Relaxed surfaces of HfO2 (P42/nmc)

Miller indices refer to the conventional cell with roughly a = 3.6 Å, c = 5.2 Å. A slab's termination, or an adsorbate's site, needn't be the most stable one. Unless it was free, the lattice is the bulk crystal's, which may come from another functional.

A (102) slab (10 Hf and 20 O atoms), relaxed in r2SCAN:
30
Lattice="3.5768 0 0 0 8.8453 0 0 0 26.1175" pbc="T T F"
O 0 8.841 7.37
Hf 1.788 0.416 8.22
O 1.788 2.469 8.289
Hf 0 3.09 9.508
O 0 5.356 9.539
O 0 1.072 9.658
O 1.788 7.951 9.882
O 1.788 3.743 10.415
Hf 1.788 5.979 10.443
Hf 0 0.14 11.421
O 0 2.525 11.691
O 0 6.963 11.677
O 1.788 0.693 12.227
O 1.788 5.251 12.385
Hf 1.788 3.172 12.529
Hf 0 6.091 13.589
O 0 4.012 13.732
O 0 8.57 13.891
O 1.788 2.3 14.44
O 1.788 6.739 14.426
Hf 1.788 0.278 14.696
Hf 0 3.285 15.675
O 0 5.521 15.703
O 0 1.312 16.235
O 1.788 8.192 16.46
O 1.788 3.908 16.579
Hf 1.788 6.174 16.61
O 0 6.795 17.828
Hf 0 0.002 17.898
O 1.788 0.423 18.748

A (001) slab (6 Hf and 12 O atoms), relaxed in r2SCAN:
18
Lattice="3.5768 0 0 0 3.5768 0 0 0 30.0473" pbc="T T F"
O 1.328 0.018 7.46
Hf 3.073 0.016 8.369
O 3.298 1.804 9.261
O 1.76 0.016 10.164
Hf 2.036 1.804 11.101
O 0.224 1.812 12.064
O 2.032 0.012 12.732
Hf 0.239 3.544 13.715
O 0.294 1.76 14.706
O 2.082 3.547 15.345
Hf 2.023 1.757 16.336
O 0.24 1.773 17.32
O 2.009 3.565 17.987
Hf 0.244 3.562 18.95
O 3.547 1.774 19.887
O 1.51 3.563 20.79
Hf 1.286 1.774 21.682
O 3.117 1.775 22.591

A (101) slab (20 Hf and 40 O atoms), relaxed in r2SCAN:
60
Lattice="3.5768 0 0 0 12.6269 0 0 0 28.5808" pbc="T T F"
O 1.473 3.039 7.469
O 2.104 9.352 7.469
O 3.409 0.262 7.783
O 0.168 6.576 7.783
Hf 1.606 1.234 8.367
Hf 1.97 7.548 8.367
Hf 0.214 4.325 8.49
Hf 3.363 10.638 8.49
O 1.939 5.127 9.053
O 1.638 11.44 9.053
O 3.395 2.462 9.313
O 0.182 8.775 9.313
O 1.603 0.991 10.417
O 1.974 7.304 10.417
O 0.129 4.578 10.735
O 3.448 10.891 10.735
Hf 0.045 2.276 11.349
Hf 1.916 5.457 11.307
Hf 3.532 8.59 11.349
Hf 1.661 11.77 11.307
O 1.824 3.115 11.927
O 1.753 9.429 11.927
O 3.431 0.408 12.211
O 0.146 6.722 12.211
O 1.956 5.25 13.37
O 1.621 11.564 13.37
O 0.028 2.547 13.692
O 3.549 8.86 13.692
Hf 3.562 0.231 14.277
Hf 1.804 3.399 14.256
Hf 0.015 6.544 14.277
Hf 1.773 9.712 14.256
O 1.761 1.083 14.841
O 1.816 7.396 14.841
O 0.168 4.693 15.163
O 3.409 11.006 15.163
O 1.934 3.221 16.322
O 1.643 9.535 16.322
O 3.541 0.514 16.606
O 0.036 6.828 16.606
Hf 1.744 1.353 17.183
Hf 0.127 4.486 17.225
Hf 1.833 7.666 17.183
Hf 3.45 10.8 17.225
O 1.917 5.365 17.798
O 1.66 11.678 17.798
O 0.186 2.639 18.115
O 3.391 8.952 18.115
O 1.97 1.168 19.22
O 1.606 7.481 19.22
O 0.15 4.816 19.48
O 3.426 11.13 19.48
Hf 2.002 5.618 20.043
Hf 1.575 11.932 20.043
Hf 0.182 2.395 20.165
Hf 3.395 8.709 20.165
O 1.956 3.367 20.749
O 1.621 9.681 20.749
O 0.315 0.591 21.064
O 3.262 6.904 21.064

A (201) slab (14 Hf and 28 O atoms), relaxed in r2SCAN:
42
Lattice="3.5768 0 0 0 11.0027 0 0 0 27.0209" pbc="T T F"
O 1.788 3.696 7.703
Hf 0 4.956 8.367
O 1.788 6.121 8.404
O 0 1.019 8.487
Hf 1.788 2.049 8.95
O 1.788 8.851 9.124
O 0 3.413 9.563
Hf 0 10.104 9.77
O 1.788 0.109 10.078
O 0 5.929 10.225
Hf 1.788 7.19 10.253
O 1.788 2.427 10.966
O 0 8.374 10.955
Hf 0 3.83 11.608
O 0 10.829 11.772
O 1.788 4.733 11.98
Hf 1.788 0.788 12.188
O 1.788 7.24 12.52
O 0 2.19 12.788
Hf 0 8.594 13.115
O 1.788 9.682 13.26
O 0 4.631 13.761
Hf 1.788 5.719 13.906
O 1.788 1.121 14.233
O 0 7.073 14.501
Hf 0 2.523 14.833
O 0 9.58 15.041
O 1.788 3.484 15.249
Hf 1.788 10.483 15.413
O 0 0.883 16.055
O 1.788 5.939 16.066
Hf 0 7.123 16.767
O 1.788 8.384 16.796
O 0 3.201 16.943
Hf 1.788 4.209 17.251
O 1.788 10.9 17.458
O 0 5.462 17.897
Hf 0 1.261 18.071
O 1.788 2.292 18.534
O 0 8.192 18.617
Hf 1.788 9.357 18.654
O 0 10.617 19.318
